Relaxed structures: P3121 Te(10-10) on F-43m InP(100)

4 cells of Te(10-10) on 6 of InP(100), with [0001] along [001]; the film is strained by −1.1% and −1.2% in the plane and +1.8% along its normal. The learned potential PET-MAD placed the film on the substrate, for up to three pairs of terminations. DFT then relaxed up to 6 Å on each side of the interface, with the rest of the substrate held and the rest of the film rigid, and the same atoms of each slab alone.

The strained slab of P3121 Te(10-10) alone (Te72), relaxed in r2SCAN+rVV10:
72
Lattice="4.162 4.162 0 -12.4861 12.4861 0 0 0 35.84" pbc="T T F"
Te 0.764 5.656 7.036
Te -2.358 8.778 7.036
Te -5.479 11.899 7.036
Te -8.601 15.021 7.036
Te 1.257 2.335 7.994
Te -1.864 5.456 7.994
Te -4.986 8.578 7.994
Te -8.107 11.699 7.994
Te -2 2.814 9.064
Te -5.121 5.935 9.064
Te -8.243 9.057 9.064
Te -11.364 12.178 9.064
Te 2.285 3.951 10.973
Te -0.836 7.073 10.973
Te -3.958 10.194 10.973
Te -7.079 13.316 10.973
Te -0.364 3.782 12.007
Te -3.486 6.904 12.007
Te -6.607 10.025 12.007
Te -9.729 13.146 12.007
Te -0.508 1.151 13.044
Te -3.629 4.272 13.044
Te -6.751 7.394 13.044
Te -9.872 10.515 13.044
Te 0.718 5.484 14.905
Te -2.403 8.605 14.905
Te -5.525 11.727 14.905
Te -8.646 14.849 14.905
Te 1.196 2.221 15.945
Te -1.925 5.343 15.945
Te -5.047 8.464 15.945
Te -8.168 11.586 15.945
Te -2.068 2.712 16.982
Te -5.19 5.833 16.982
Te -8.312 8.955 16.982
Te -11.433 12.076 16.982
Te 2.279 3.923 18.842
Te -0.842 7.045 18.842
Te -3.964 10.166 18.842
Te -7.085 13.288 18.842
Te -0.364 3.782 19.883
Te -3.486 6.904 19.883
Te -6.607 10.025 19.883
Te -9.729 13.146 19.883
Te -0.508 1.151 20.92
Te -3.629 4.272 20.92
Te -6.751 7.394 20.92
Te -9.872 10.515 20.92
Te 0.718 5.484 22.78
Te -2.403 8.605 22.78
Te -5.525 11.727 22.78
Te -8.646 14.849 22.78
Te 1.196 2.221 23.821
Te -1.925 5.343 23.821
Te -5.047 8.464 23.821
Te -8.168 11.586 23.821
Te -2.095 2.698 24.852
Te -5.216 5.82 24.852
Te -8.338 8.941 24.852
Te -11.459 12.063 24.852
Te 2.165 3.819 26.793
Te -0.957 6.941 26.793
Te -4.078 10.062 26.793
Te -7.2 13.184 26.793
Te -0.46 3.661 27.911
Te -3.581 6.783 27.911
Te -6.703 9.904 27.911
Te -9.824 13.026 27.911
Te -0.681 1.05 28.854
Te -3.803 4.171 28.854
Te -6.924 7.293 28.854
Te -10.046 10.414 28.854

The interface (In48P48Te72), relaxed in r2SCAN+rVV10:
168
Lattice="4.162 4.162 0 -12.4861 12.4861 0 0 0 60.48" pbc="T T F"
In -0.001 0.005 7.42
In -4.163 4.167 7.42
In -8.325 8.329 7.42
P 0.001 2.387 7.627
P 0.001 5.946 7.625
P -4.161 6.549 7.627
P -4.161 10.108 7.625
P -8.323 10.711 7.627
P -8.323 14.27 7.625
In 2.082 2.08 9.18
In -2.08 6.242 9.18
In 2.078 6.243 9.181
In -6.242 10.404 9.18
In -2.084 10.405 9.181
In -6.247 14.567 9.181
P -2.088 4.161 10.668
P 2.088 4.16 10.668
P -6.25 8.323 10.668
P -2.074 8.322 10.668
P -10.412 12.485 10.668
P -6.236 12.485 10.668
In 0 0 12.132
In -4.162 4.162 12.132
In 0 4.162 12.132
In -8.324 8.324 12.132
In -4.162 8.324 12.132
In -8.324 12.486 12.132
P 0 2.081 13.603
P -4.162 6.243 13.603
P 0 6.243 13.603
P -8.324 10.405 13.603
P -4.162 10.405 13.603
P -8.324 14.567 13.603
In -2.081 2.081 15.075
In 2.081 2.081 15.075
In -6.243 6.243 15.075
In -2.081 6.243 15.075
In -10.405 10.405 15.075
In -6.243 10.405 15.075
P -2.081 4.162 16.546
P 2.081 4.162 16.546
P -6.243 8.324 16.546
P -2.081 8.324 16.546
P -10.405 12.486 16.546
P -6.243 12.486 16.546
In 0 0 18.017
In -4.162 4.162 18.017
In 0 4.162 18.017
In -8.324 8.324 18.017
In -4.162 8.324 18.017
In -8.324 12.486 18.017
P 0 2.081 19.489
P -4.162 6.243 19.489
P 0 6.243 19.489
P -8.324 10.405 19.489
P -4.162 10.405 19.489
P -8.324 14.567 19.489
In -2.081 2.081 20.961
In 2.081 2.081 20.961
In -6.243 6.243 20.961
In -2.081 6.243 20.961
In -10.405 10.405 20.961
In -6.243 10.405 20.961
P -2.081 4.162 22.432
P 2.081 4.162 22.432
P -6.243 8.324 22.432
P -2.081 8.324 22.432
P -10.405 12.486 22.432
P -6.243 12.486 22.432
In 0 0 23.904
In -4.162 4.162 23.904
In 0 4.162 23.904
In -8.324 8.324 23.904
In -4.162 8.324 23.904
In -8.324 12.486 23.904
P -0.051 2.078 25.343
P -0.018 6.229 25.416
P -4.155 6.257 25.406
P -8.318 10.422 25.358
P -4.123 10.413 25.353
P -8.312 14.552 25.366
In 2.036 2.057 26.739
In -10.385 10.406 26.82
In -6.208 10.425 26.765
In -2.079 2.197 26.891
In -2.083 10.288 26.889
In -2.096 6.26 26.969
P 2.238 4.086 28.213
P -6.383 8.389 28.235
P -10.402 12.504 28.294
P -6.238 12.49 28.304
P -2.27 4.159 28.48
P -1.872 8.339 28.481
In 0.026 4.254 29.457
In -4.153 8.286 29.48
Te -8.385 8.834 29.87
In -8.326 12.73 29.889
Te -8.257 16.154 29.898
Te 0.526 6.639 30.957
Te -4.577 6.049 31.172
Te -0.52 2.517 31.813
Te -3.665 10.156 31.784
Te -10.091 12.061 32.152
Te -6.524 13.004 32.183
Te -6.491 10.245 32.492
Te -10.141 14.823 32.497
Te -0.712 5.082 32.978
Te -3.299 7.653 33.07
Te -2.832 3.137 35.23
Te -6.018 6.409 35.174
Te -9.096 9.444 35.225
Te -12.228 12.536 35.223
Te 1.807 4.005 36.237
Te -1.315 7.127 36.237
Te -4.436 10.248 36.237
Te -7.558 13.37 36.237
Te -1.458 4.496 37.274
Te -4.58 7.617 37.274
Te -7.701 10.739 37.274
Te -10.823 13.86 37.274
Te -1.272 1.545 39.134
Te -4.394 4.667 39.134
Te -7.516 7.788 39.134
Te -10.637 10.91 39.134
Te 0.246 5.566 40.175
Te -2.876 8.688 40.175
Te -5.997 11.809 40.175
Te -9.119 14.931 40.175
Te 0.103 2.935 41.212
Te -3.019 6.056 41.212
Te -6.14 9.178 41.212
Te -9.262 12.3 41.212
Te -2.833 3.106 43.072
Te -5.955 6.228 43.072
Te -9.076 9.349 43.072
Te -12.198 12.471 43.072
Te 1.807 4.005 44.112
Te -1.315 7.127 44.112
Te -4.436 10.248 44.112
Te -7.558 13.37 44.112
Te -1.458 4.496 45.149
Te -4.58 7.617 45.149
Te -7.701 10.739 45.149
Te -10.823 13.86 45.149
Te -1.272 1.545 47.009
Te -4.394 4.667 47.009
Te -7.516 7.788 47.009
Te -10.637 10.91 47.009
Te 0.246 5.566 48.05
Te -2.876 8.688 48.05
Te -5.997 11.809 48.05
Te -9.119 14.931 48.05
Te 0.076 2.922 49.082
Te -3.045 6.043 49.082
Te -6.167 9.165 49.082
Te -9.288 12.286 49.082
Te -2.947 3.002 51.022
Te -6.069 6.124 51.022
Te -9.191 9.245 51.022
Te -12.312 12.367 51.022
Te 1.711 3.885 52.141
Te -1.41 7.006 52.141
Te -4.532 10.128 52.141
Te -7.653 13.249 52.141
Te -1.632 4.395 53.083
Te -4.753 7.516 53.083
Te -7.875 10.638 53.083
Te -10.996 13.759 53.083
